Relaxed point defects in Sn2WO5 (P21/c)

Each is one defect in a periodic cell, named by the atoms that it adds and removes. Nearby atoms may have rearranged, and its site needn't be the most stable one. Unless it was free, the lattice is the bulk crystal's, which may come from another functional.

One interstitial S atom (O80SSn32W16, charge -2), loosely relaxed in HSE06:
129
Lattice="4.3439 0 -9.6803 0 13.6506 0 11.5424 0 9.6133" pbc="T T T"
Sn 4.324 2.049 -8.554
O 6.514 10.021 -7.591
Sn 6.613 12.144 -7.574
O 4.433 3.238 -6.784
Sn 4.6 5.498 -6.831
O 5.771 7.665 -6.783
O 3.839 0.817 -5.999
W 6.048 9.175 -5.926
O 4.315 9.829 -5.765
O 6.221 5.226 -5.498
O 7.929 9.215 -5.445
Sn 8.153 1.957 -5.169
W 4.054 2.304 -5.147
O 6.368 11.173 -5.104
O 2.292 2.93 -4.928
O 9.949 10.628 -4.821
O 5.907 2.404 -4.644
W 8.228 11.285 -4.594
Sn 4.113 11.674 -4.548
O 4.291 4.286 -4.138
O 5.923 8.439 -4.139
O 7.92 3.825 -4.023
W 6.151 4.418 -3.752
Sn 10.04 4.779 -3.795
O 8.462 12.796 -3.786
Sn 2.117 4.742 -3.69
O 11.864 1.558 -3.403
O 3.909 1.557 -3.342
Sn 7.708 8.173 -3.021
O 6.388 5.909 -2.867
O 7.838 10.399 -2.924
O 4.244 10.409 -2.846
O 12.147 10.368 -2.788
Sn 12.335 8.246 -2.642
Sn 4.349 8.299 -2.637
Sn 5.685 1.327 -2.221
O 5.883 3.467 -2.081
Sn 10.341 1.288 -1.96
O 10.173 3.554 -2.014
O 3.872 12.834 -2.02
O 11.624 12.799 -1.966
Sn 2.394 1.266 -1.877
O 2.194 3.524 -1.93
O 6.171 8.377 -1.532
O 9.624 5.992 -1.227
Sn 7.913 11.687 -1.193
O 1.838 5.975 -1.075
W 3.918 11.303 -1.116
W 11.824 11.283 -1.089
O 2.16 10.874 -0.962
O 10.068 10.717 -0.9
O 12.103 1.631 -0.802
O 4.17 1.55 -0.736
O 5.797 11.12 -0.641
O 13.662 11.224 -0.627
W 9.849 4.502 -0.387
Sn 13.977 4.809 -0.437
O 4.142 9.355 -0.448
W 1.983 4.463 -0.251
Sn 5.99 4.804 -0.344
O 12.122 9.28 -0.315
O 8.103 3.866 -0.112
O 0.191 3.927 0.024
O 7.82 9.98 0.031
O 11.7 4.402 0.118
O 15.667 9.817 0.051
O 3.815 4.252 0.167
Sn 9.679 8.876 0.331
W 6.127 9.08 0.266
W 13.968 9.164 0.259
Sn 2.322 8.502 0.444
O 2.188 2.386 0.608
O 10.127 2.475 0.576
O 3.837 12.049 0.671
O 11.676 12.043 0.7
O 13.74 3.004 0.772
O 5.808 2.933 0.883
W 11.977 2.39 0.975
O 7.157 7.838 0.957
Sn 7.914 2.041 1.073
W 4.061 2.284 1.053
O 14.158 7.673 1.123
S 4.44 7.369 1.332
O 9.714 5.281 1.433
O 1.922 5.192 1.582
Sn 5.597 12.24 1.842
Sn 13.465 12.283 1.833
O 4.352 0.774 1.894
O 12.201 0.895 1.854
O 5.677 10.01 1.881
O 13.545 10.084 1.923
O 9.964 10.11 2.089
Sn 10.136 12.232 2.157
Sn 11.463 5.453 2.593
O 3.642 3.134 2.727
O 11.671 3.321 2.661
O 8.009 3.261 2.829
Sn 8.161 5.565 2.824
Sn 3.634 5.311 2.922
O 9.519 7.654 2.923
O 4.023 12.007 3.262
O 11.908 12.105 3.295
O 7.439 0.827 3.62
Sn 5.642 8.678 3.58
Sn 13.71 8.886 3.665
W 9.681 9.18 3.784
O 9.898 5.185 4.035
O 7.936 9.756 3.96
O 11.548 9.319 4.192
Sn 11.768 2.017 4.386
W 7.653 2.32 4.46
O 9.945 11.204 4.626
O 5.891 2.935 4.707
O 13.558 10.745 4.851
O 9.503 2.419 4.969
W 11.795 11.353 5.107
Sn 7.643 11.573 5.122
O 7.923 4.335 5.433
O 11.54 3.823 5.6
O 9.575 8.459 5.565
W 9.776 4.441 5.812
O 11.999 12.852 5.939
O 10.011 5.937 6.685
Sn 11.348 8.207 6.736
O 11.474 10.418 6.769
Sn 9.299 1.378 7.402
O 9.52 3.507 7.513
O 9.785 8.381 8.139
Sn 11.607 11.598 8.571

One interstitial S atom (O80SSn32W16, charge +3, atomic moments summing to 0.8 μB), loosely relaxed in HSE06:
129
Lattice="4.3439 0 -9.6803 0 13.6506 0 11.5424 0 9.6133" pbc="T T T"
Sn 4.345 2.232 -8.438
O 6.363 10.226 -7.554
Sn 6.599 12.324 -7.456
O 4.403 3.54 -6.897
Sn 4.566 5.68 -6.773
O 5.983 7.775 -6.798
O 4.068 1.197 -6.581
O 8.366 12.148 -6.317
W 6.123 9.255 -5.871
O 4.328 9.819 -5.655
O 6.369 5.252 -5.641
O 7.956 9.366 -5.454
Sn 8.247 1.993 -5.317
W 4.131 2.438 -5.232
O 2.354 2.919 -4.981
O 6.359 11.262 -5.006
O 5.968 2.456 -4.781
O 9.969 10.75 -4.734
W 8.215 11.397 -4.505
Sn 4.118 11.66 -4.501
O 4.367 4.277 -4.393
O 7.999 3.826 -4.066
O 5.96 8.478 -4.115
W 6.27 4.445 -3.91
Sn 2.067 4.75 -3.751
Sn 10.138 4.75 -3.793
O 8.421 12.888 -3.662
O 3.956 1.431 -3.596
O 6.435 5.915 -2.975
Sn 7.703 8.215 -2.901
O 7.87 10.446 -2.862
Sn 4.357 8.294 -2.7
O 4.167 10.437 -2.729
O 12.191 10.373 -2.675
Sn 12.366 8.228 -2.583
Sn 5.65 1.367 -2.223
O 5.86 3.486 -2.245
Sn 2.34 1.299 -2.112
Sn 10.335 1.315 -1.996
O 2.185 3.487 -2.015
O 10.256 3.547 -2.015
O 11.625 12.799 -1.872
O 3.656 12.875 -1.935
O 14.171 8.358 -1.455
O 6.098 8.452 -1.521
O 1.65 5.941 -1.272
O 9.761 5.981 -1.166
W 3.88 11.375 -1.052
Sn 7.97 11.639 -1.091
W 11.899 11.309 -1.005
O 3.981 1.656 -0.87
O 2.031 10.835 -0.874
O 12.118 1.567 -0.81
O 10.14 10.744 -0.776
O 5.716 11.279 -0.651
O 13.869 11.326 -0.721
Sn 6.056 4.744 -0.496
Sn 13.949 4.693 -0.479
W 1.874 4.492 -0.364
W 9.925 4.471 -0.362
O 0.128 3.764 -0.164
O 8.154 3.86 -0.154
O 12.213 9.345 -0.162
O 4.111 9.378 -0.21
S 0.709 13.633 -0.046
O 3.702 4.328 0.087
O 11.795 4.254 0.143
O 7.746 9.78 0.078
O 15.763 9.897 0.101
W 5.972 9.174 0.294
W 14.032 9.157 0.315
Sn 1.939 8.93 0.391
Sn 9.852 8.9 0.424
O 10.16 2.381 0.607
O 2.043 2.466 0.721
O 5.753 2.868 0.667
O 3.747 12.058 0.744
O 13.895 2.694 0.757
O 11.858 11.979 0.808
Sn 7.937 1.993 1.023
W 11.992 2.253 0.97
W 3.99 2.361 0.959
O 6.128 7.666 1.102
O 14.266 7.686 1.178
O 1.725 5.32 1.387
O 9.81 5.192 1.451
O 4.191 0.849 1.806
O 12.144 0.765 1.87
O 5.659 10.105 1.95
Sn 5.56 12.322 1.892
O 13.685 10.108 1.971
Sn 13.572 12.316 2.015
O 10.034 10.154 2.177
Sn 10.235 12.28 2.215
Sn 3.536 5.457 2.518
O 3.777 3.309 2.622
Sn 11.556 5.353 2.622
O 11.78 3.219 2.655
O 8.019 3.199 2.784
Sn 8.206 5.43 2.838
O 9.463 7.727 2.918
O 11.967 12.199 3.525
O 7.474 0.761 3.59
Sn 5.778 8.901 3.731
Sn 13.818 8.874 3.714
W 9.636 9.2 3.845
O 9.955 5.159 4.039
O 7.905 9.821 4.013
O 11.534 9.363 4.334
Sn 11.784 1.985 4.424
W 7.689 2.25 4.434
O 5.936 2.9 4.678
O 9.939 11.206 4.688
O 9.545 2.386 4.921
O 13.554 10.704 4.936
W 11.778 11.222 5.16
Sn 7.669 11.663 5.261
O 7.95 4.292 5.365
O 11.574 3.817 5.595
O 9.535 8.401 5.58
W 9.782 4.395 5.803
O 7.54 1.5 6.24
O 11.854 12.477 6.475
O 9.935 5.878 6.723
Sn 11.334 8.002 6.719
O 11.461 10.149 6.843
Sn 9.31 1.294 7.382
O 9.507 3.425 7.468
Sn 11.546 11.453 8.385

One interstitial Na atom (NaO80Sn32W16, charge +1), loosely relaxed in r2SCAN+rVV10:
129
Lattice="4.3439 0 -9.6803 0 13.6506 0 11.5424 0 9.6133" pbc="T T T"
Sn 4.253 2.038 -8.635
O 6.448 10.104 -7.558
Sn 6.572 12.258 -7.497
O 4.43 3.235 -6.87
Sn 4.564 5.474 -6.79
O 5.88 7.674 -6.745
O 8.35 12.106 -6.34
O 3.834 0.797 -6.091
W 6.104 9.189 -5.871
O 4.34 9.802 -5.68
O 6.343 5.17 -5.619
O 7.969 9.291 -5.411
Sn 8.164 1.949 -5.253
W 4.063 2.283 -5.223
O 2.301 2.938 -4.994
O 6.369 11.214 -5.017
O 5.912 2.378 -4.702
O 9.991 10.737 -4.748
W 8.223 11.368 -4.532
Sn 4.121 11.634 -4.457
O 4.335 4.329 -4.279
O 5.987 8.435 -4.078
O 7.955 3.77 -4.021
W 6.188 4.413 -3.842
Sn 10.035 4.723 -3.799
Sn 2.129 4.776 -3.803
O 8.431 12.863 -3.67
O 3.888 1.513 -3.413
O 11.891 1.518 -3.382
Sn 7.814 8.245 -3.01
O 6.419 5.9 -2.937
O 7.891 10.428 -2.854
O 4.272 10.319 -2.727
O 12.196 10.384 -2.743
Sn 4.487 8.166 -2.57
Sn 12.347 8.246 -2.643
Sn 5.648 1.305 -2.255
O 5.832 3.448 -2.159
Sn 2.32 1.312 -1.987
O 10.223 3.499 -2.041
O 2.244 3.568 -2.026
O 3.639 12.756 -1.952
Sn 10.348 1.253 -1.93
O 11.737 12.843 -1.945
O 14.133 8.391 -1.506
O 6.302 8.372 -1.448
O 9.468 5.873 -1.253
O 1.687 6.012 -1.216
W 3.915 11.259 -1.061
W 11.944 11.335 -1.055
Sn 8.007 11.677 -1.112
O 2.168 10.601 -0.851
O 4.086 1.557 -0.793
O 12.118 1.614 -0.769
O 10.143 10.766 -0.842
O 5.783 11.205 -0.622
O 13.785 11.202 -0.641
Sn 13.933 4.85 -0.458
W 9.803 4.381 -0.39
W 1.881 4.508 -0.378
Sn 5.91 4.64 -0.411
O 8.058 3.709 -0.183
O 0.114 3.904 -0.151
O 4.232 9.24 -0.199
O 12.155 9.306 -0.202
O 3.756 4.327 0.123
Na 7.996 6.796 0.104
O 15.786 9.759 0.095
O 7.831 9.874 0.124
O 11.642 4.399 0.154
W 14.031 9.136 0.312
W 6.073 9.231 0.336
Sn 1.963 8.795 0.399
Sn 10.006 8.995 0.361
O 2.109 2.449 0.579
O 10.114 2.413 0.577
O 3.78 12.013 0.723
O 11.808 12.084 0.731
O 5.754 2.857 0.788
O 13.727 3.049 0.789
W 3.95 2.299 0.996
W 11.982 2.381 1.011
Sn 7.884 1.928 1.067
O 14.24 7.635 1.152
O 6.364 7.737 1.211
O 9.556 5.25 1.395
O 1.784 5.25 1.444
O 4.134 0.786 1.882
O 12.273 0.891 1.909
Sn 13.578 12.322 1.922
Sn 5.55 12.358 1.889
O 5.675 10.124 1.99
O 13.643 10.069 1.959
O 10.069 10.193 2.102
Sn 10.246 12.332 2.197
Sn 11.386 5.477 2.492
Sn 3.555 5.392 2.602
O 3.704 3.251 2.684
O 11.623 3.323 2.674
O 8.002 3.181 2.808
O 9.468 7.745 2.863
Sn 8.057 5.34 3.007
O 12.009 12.125 3.351
O 7.465 0.752 3.633
Sn 13.768 8.858 3.734
Sn 5.852 8.899 3.751
W 9.7 9.223 3.785
O 9.91 5.192 4.025
O 7.938 9.866 3.959
O 11.557 9.303 4.224
Sn 11.783 1.994 4.394
W 7.672 2.245 4.495
O 9.984 11.257 4.641
O 5.906 2.885 4.703
O 13.595 10.694 4.927
O 9.527 2.407 4.972
W 11.833 11.351 5.157
Sn 7.727 11.683 5.195
O 7.931 4.335 5.345
O 11.559 3.823 5.628
O 9.549 8.456 5.554
W 9.801 4.436 5.819
O 12.064 12.835 6.03
O 10.028 5.95 6.691
Sn 11.341 8.165 6.713
O 11.47 10.398 6.807
Sn 9.328 1.376 7.455
O 9.442 3.528 7.505
Sn 11.647 11.613 8.56

One interstitial Na atom (NaO80Sn32W16, charge +1), relaxed in HSE06:
129
Lattice="4.3439 0 -9.6803 0 13.6506 0 11.5424 0 9.6133" pbc="T T T"
Sn 4.274 2.057 -8.63
O 6.425 10.109 -7.539
Sn 6.569 12.253 -7.498
O 4.419 3.225 -6.851
Sn 4.576 5.455 -6.783
O 5.899 7.685 -6.706
O 8.339 12.121 -6.343
O 3.855 0.79 -6.058
W 6.104 9.2 -5.857
O 4.344 9.797 -5.657
O 6.343 5.148 -5.62
O 7.963 9.313 -5.407
Sn 8.164 1.961 -5.262
W 4.069 2.274 -5.207
O 2.313 2.92 -4.971
O 6.37 11.225 -5.014
O 9.978 10.765 -4.769
O 5.909 2.373 -4.695
W 8.217 11.385 -4.542
Sn 4.118 11.622 -4.442
O 4.34 4.316 -4.275
O 5.991 8.468 -4.064
O 7.949 3.769 -4.031
W 6.188 4.404 -3.846
Sn 10.043 4.701 -3.792
Sn 2.138 4.763 -3.799
O 8.411 12.875 -3.694
O 3.895 1.512 -3.402
O 11.901 1.499 -3.382
O 6.403 5.889 -2.961
Sn 7.802 8.276 -3
O 7.902 10.449 -2.865
Sn 12.345 8.243 -2.662
O 4.243 10.317 -2.707
O 12.168 10.377 -2.728
Sn 4.491 8.173 -2.568
Sn 5.646 1.311 -2.247
O 5.849 3.444 -2.168
Sn 2.328 1.334 -1.979
O 10.214 3.484 -2.031
O 2.235 3.583 -2.008
Sn 10.365 1.251 -1.925
O 3.634 12.746 -1.923
O 11.75 12.827 -1.919
O 14.113 8.393 -1.515
O 6.288 8.375 -1.445
O 9.526 5.871 -1.252
O 1.714 6.025 -1.188
Sn 7.986 11.668 -1.108
W 3.9 11.253 -1.05
W 11.938 11.321 -1.048
O 4.088 1.581 -0.793
O 12.127 1.63 -0.78
O 2.158 10.606 -0.829
O 10.14 10.774 -0.825
O 5.763 11.194 -0.619
O 13.771 11.175 -0.642
Sn 13.941 4.837 -0.474
W 9.821 4.381 -0.39
W 1.894 4.523 -0.366
Sn 5.913 4.627 -0.423
O 8.081 3.72 -0.17
O 4.223 9.245 -0.196
O 12.141 9.298 -0.189
O 0.133 3.927 -0.133
O 3.765 4.34 0.121
O 11.653 4.391 0.147
Na 8.006 6.804 0.105
O 15.767 9.73 0.077
O 7.806 9.868 0.112
W 14.016 9.12 0.304
W 6.057 9.229 0.333
Sn 1.957 8.804 0.416
Sn 10.007 9.013 0.368
O 10.133 2.423 0.571
O 2.125 2.474 0.581
O 3.771 11.999 0.731
O 11.807 12.059 0.733
O 5.758 2.856 0.772
O 13.736 3.042 0.769
W 3.96 2.316 0.99
W 11.997 2.385 0.999
Sn 7.9 1.938 1.059
O 14.206 7.619 1.125
O 6.311 7.737 1.205
O 9.571 5.242 1.39
O 1.797 5.249 1.454
O 4.132 0.808 1.858
O 12.28 0.898 1.877
O 13.656 10.054 1.946
Sn 13.57 12.302 1.917
Sn 5.534 12.36 1.883
O 5.683 10.137 1.977
O 10.052 10.197 2.109
Sn 10.25 12.326 2.189
Sn 11.38 5.466 2.49
Sn 3.555 5.395 2.615
O 3.731 3.26 2.67
O 11.651 3.322 2.653
O 7.991 3.159 2.817
O 9.481 7.753 2.892
Sn 8.07 5.309 2.994
O 12.002 12.125 3.341
O 7.482 0.739 3.653
Sn 5.842 8.922 3.743
Sn 13.759 8.87 3.735
W 9.702 9.232 3.787
O 9.906 5.159 4.011
O 7.945 9.869 3.969
O 11.552 9.318 4.218
Sn 11.784 2.005 4.379
W 7.678 2.228 4.502
O 9.987 11.262 4.634
O 5.919 2.858 4.722
O 13.583 10.711 4.906
O 9.525 2.396 4.967
W 11.828 11.359 5.143
Sn 7.727 11.672 5.203
O 7.935 4.314 5.34
O 11.553 3.826 5.606
O 9.55 8.485 5.558
W 9.799 4.425 5.804
O 12.044 12.842 5.997
O 10.005 5.94 6.651
Sn 11.327 8.186 6.711
O 11.48 10.411 6.79
Sn 9.331 1.38 7.453
O 9.465 3.522 7.485
Sn 11.628 11.593 8.561

One interstitial Na atom (NaO80Sn32W16, atomic moments summing to 0.9 μB), loosely relaxed in HSE06:
129
Lattice="4.3439 0 -9.6803 0 13.6506 0 11.5424 0 9.6133" pbc="T T T"
Sn 4.269 2.049 -8.611
O 6.45 10.091 -7.598
Sn 6.537 12.164 -7.499
O 4.414 3.227 -6.84
Sn 4.578 5.493 -6.781
O 5.876 7.625 -6.724
O 8.336 12.108 -6.345
O 3.818 0.797 -6.053
W 6.132 9.124 -5.841
O 6.332 5.135 -5.609
O 4.294 9.805 -5.649
Sn 8.145 1.95 -5.267
O 8.037 9.297 -5.338
W 4.051 2.278 -5.204
O 2.297 2.932 -4.97
O 6.382 11.171 -5.029
O 10.01 10.781 -4.753
O 5.893 2.361 -4.686
W 8.225 11.363 -4.561
Sn 4.166 11.577 -4.488
O 4.327 4.312 -4.259
O 7.94 3.757 -4.022
O 6.019 8.442 -4.011
W 6.177 4.392 -3.837
Sn 10.02 4.698 -3.786
Sn 2.13 4.766 -3.783
O 8.4 12.865 -3.712
O 3.877 1.518 -3.395
O 11.892 1.504 -3.385
Sn 7.842 8.326 -2.998
O 6.393 5.864 -2.938
O 7.908 10.471 -2.843
Sn 12.339 8.249 -2.688
O 4.275 10.338 -2.693
O 12.177 10.384 -2.735
Sn 4.523 8.189 -2.569
Sn 5.63 1.296 -2.248
O 5.839 3.428 -2.157
Sn 2.326 1.299 -1.967
O 10.199 3.47 -2.034
O 2.217 3.568 -2.004
Sn 10.361 1.228 -1.928
O 3.626 12.771 -1.917
O 11.766 12.838 -1.919
O 14.097 8.391 -1.53
O 6.304 8.386 -1.413
O 9.537 5.858 -1.27
O 1.683 6.006 -1.192
W 3.905 11.273 -1.053
W 11.947 11.323 -1.052
Sn 7.983 11.693 -1.108
O 2.169 10.613 -0.85
O 4.081 1.581 -0.782
O 12.12 1.632 -0.78
O 10.151 10.783 -0.833
O 5.775 11.224 -0.605
O 13.78 11.176 -0.649
Sn 13.939 4.832 -0.473
W 9.814 4.374 -0.396
W 1.879 4.51 -0.366
Sn 5.895 4.632 -0.425
O 8.071 3.726 -0.168
O 4.24 9.278 -0.175
O 12.145 9.312 -0.187
O 0.119 3.912 -0.125
Na 7.99 6.817 0.045
O 15.767 9.72 0.042
O 3.752 4.34 0.118
O 11.644 4.39 0.145
O 7.822 9.903 0.122
Sn 10.002 9.018 0.349
W 14.023 9.116 0.292
W 6.073 9.248 0.34
Sn 1.991 8.812 0.425
O 10.123 2.421 0.568
O 2.115 2.468 0.595
O 3.769 12.016 0.727
O 11.822 12.062 0.73
O 5.751 2.87 0.782
O 13.726 3.045 0.775
W 3.954 2.319 0.998
W 11.989 2.386 1
Sn 7.878 1.942 1.061
O 14.216 7.61 1.106
O 6.34 7.761 1.223
O 9.561 5.256 1.38
O 1.785 5.24 1.454
O 4.146 0.826 1.878
O 12.274 0.904 1.882
O 13.68 10.05 1.934
Sn 13.594 12.28 1.909
Sn 5.522 12.357 1.881
O 5.696 10.152 1.994
O 10.065 10.196 2.097
Sn 10.265 12.32 2.193
Sn 11.366 5.479 2.491
Sn 3.534 5.406 2.623
O 3.717 3.271 2.677
O 11.635 3.327 2.652
O 7.979 3.171 2.813
O 9.496 7.751 2.887
Sn 8.062 5.329 2.977
O 12.025 12.116 3.33
O 7.473 0.749 3.645
Sn 13.883 8.886 3.743
Sn 5.825 8.927 3.75
W 9.718 9.237 3.779
O 9.889 5.161 4.006
O 7.965 9.884 3.968
O 11.545 9.318 4.236
Sn 11.776 2.012 4.378
W 7.665 2.237 4.497
O 10.001 11.278 4.61
O 5.905 2.858 4.719
O 13.578 10.704 4.918
O 9.514 2.399 4.963
W 11.841 11.358 5.137
Sn 7.729 11.673 5.189
O 7.92 4.314 5.341
O 11.539 3.833 5.602
O 9.543 8.484 5.554
W 9.782 4.425 5.801
O 12.057 12.844 5.992
O 9.98 5.938 6.649
Sn 11.328 8.209 6.702
O 11.468 10.418 6.79
Sn 9.322 1.372 7.447
O 9.458 3.518 7.484
Sn 11.648 11.584 8.564
